Relaxed point defects in K26Si6O25 (P3)

Each is one defect in a periodic cell, named by the atoms that it adds and removes. Nearby atoms may have rearranged, and its site needn't be the most stable one. Unless it was free, the lattice is the bulk crystal's, which may come from another functional.

One interstitial O atom (K26O26Si6), relaxed in r2SCAN with the lattice free:
58
Lattice="0.0001 0.0012 -6.3137 -7.0201 -12.0651 0.0023 -0.1976 24.2457 -6.3181" pbc="T T T"
K -4.046 14.792 -11.36
K -4.128 11.691 -10.992
O -6.616 12.071 -10.681
O -4.457 9.56 -9.621
O -2.733 13.775 -9.303
O -0.816 19.839 -9.211
O -2.351 8.175 -8.864
K -5.584 13.474 -8.679
K -6.682 10.267 -8.562
K -3.754 16.592 -8.389
K -5.043 7.102 -8.326
K -5.651 0.812 -8.23
K -7.054 4.124 -8.124
Si -2.446 13.571 -7.684
Si -1.246 19.638 -7.628
O -1.191 12.523 -7.451
O -2.786 19.05 -7.511
Si -3.749 3.419 -7.431
K -0.448 4.364 -7.424
O -3.543 5.049 -7.426
K -3.146 10.33 -7.374
O -3.785 12.942 -6.954
O -2.092 15.036 -6.968
O -0.19 18.574 -6.892
O -1.165 21.093 -6.849
O -2.474 2.699 -6.662
O -5.165 3.01 -6.651
K -5.132 -5.159 -6.555
K -7.011 -1.776 -6.495
K -2.085 7.042 -6.504
K -2.124 17.442 -5.563
K -5.27 5.308 -5.453
K -0.296 13.856 -5.373
O -7.019 -6.573 -5.008
O -4.908 -2.715 -5.011
K -6.394 8.339 -4.977
O -2.323 9.387 -4.996
K -0.6 2.221 -4.889
K -3.935 1.493 -4.802
O -4.349 -6.867 -4.663
K -1.556 -1.748 -4.686
O -5.927 -0.258 -4.567
O -3.913 7.252 -4.549
Si -5.837 -7.004 -3.937
Si -5.055 -1.501 -3.899
Si -3.242 8.601 -3.868
K -7.051 -4.047 -3.688
K -3.524 -4.551 -3.582
K -2.428 5.247 -3.594
O -6.006 -8.55 -3.402
O -3.604 -0.93 -3.396
O -0.469 0.186 -3.378
K -1.161 11.221 -3.404
O -3.846 2.868 -2.668
O -5.849 -6.05 -2.592
O -5.849 -2.016 -2.542
K -2.282 0.728 -1.969
K -3.559 -2.483 -1.045
